Relaxed structures: F-43m ZnSe(110) on Fm-3m LiBr(110)

1 cell of ZnSe(110) on 1 of LiBr(110), with [1-10] along [1-10]; the film is strained by −3.6% and −3.6% in the plane and +2.9% along its normal. The learned potential PET-MAD placed the film on the substrate, for up to three pairs of terminations. DFT then relaxed up to 6 Å on each side of the interface, with the rest of the substrate held and the rest of the film rigid, and the same atoms of each slab alone.

The interface (10 Br, 10 Li, 10 Se and 10 Zn atoms), relaxed in r2SCAN+rVV10:
40
Lattice="3.8478 0 0 0 5.4416 0 0 0 51.2" pbc="T T F"
Br 1.933 5.436 6.604
Li 1.927 2.721 6.977
Li 0.011 0.007 8.376
Br 0.003 2.724 8.602
Br 1.923 5.437 10.486
Li 1.925 2.723 10.573
Li 0 0 12.397
Br 0 2.721 12.397
Br 1.924 0 14.32
Li 1.924 2.721 14.32
Li 0 0 16.244
Br 0 2.721 16.244
Br 1.924 0 18.168
Li 1.924 2.721 18.168
Br 3.846 2.719 20.086
Li 3.847 5.44 20.052
Li 1.922 2.69 22.03
Br 1.921 5.44 21.967
Li 3.843 5.333 23.803
Br 3.845 2.764 23.876
Se 1.92 0.179 25.85
Zn 3.844 1.6 26.167
Zn 1.92 4.477 27.961
Se 3.844 3.034 28.062
Se 1.92 0.28 30.066
Zn 3.844 1.712 30.095
Se 3.844 3.017 32.136
Zn 1.919 4.443 32.136
Se 1.92 0.296 34.189
Zn 3.843 1.722 34.189
Se 3.844 3.017 36.243
Zn 1.919 4.443 36.243
Se 1.92 0.296 38.296
Zn 3.843 1.722 38.296
Zn 1.921 4.424 40.312
Se 3.844 2.99 40.375
Se 1.919 0.301 42.352
Zn 3.844 1.746 42.505
Zn 1.915 4.029 43.98
Se 3.84 2.867 44.655

The strained slab of F-43m ZnSe(110) alone (10 Se and 10 Zn atoms), relaxed in r2SCAN+rVV10:
20
Lattice="3.8478 0 0 0 5.4416 0 0 0 32" pbc="T T F"
Se 1.916 0.132 6.561
Zn 3.838 1.291 7.236
Zn 1.919 4.453 8.711
Se 3.842 3.008 8.863
Se 1.919 0.256 10.841
Zn 3.844 1.69 10.902
Se 3.843 3.005 12.92
Zn 1.919 4.43 12.92
Se 1.919 0.284 14.973
Zn 3.842 1.71 14.973
Se 3.843 3.005 17.026
Zn 1.919 4.43 17.026
Se 1.919 0.284 19.08
Zn 3.842 1.71 19.08
Zn 1.92 4.412 21.096
Se 3.843 2.977 21.159
Se 1.918 0.289 23.136
Zn 3.843 1.734 23.289
Zn 1.914 4.016 24.764
Se 3.839 2.854 25.439
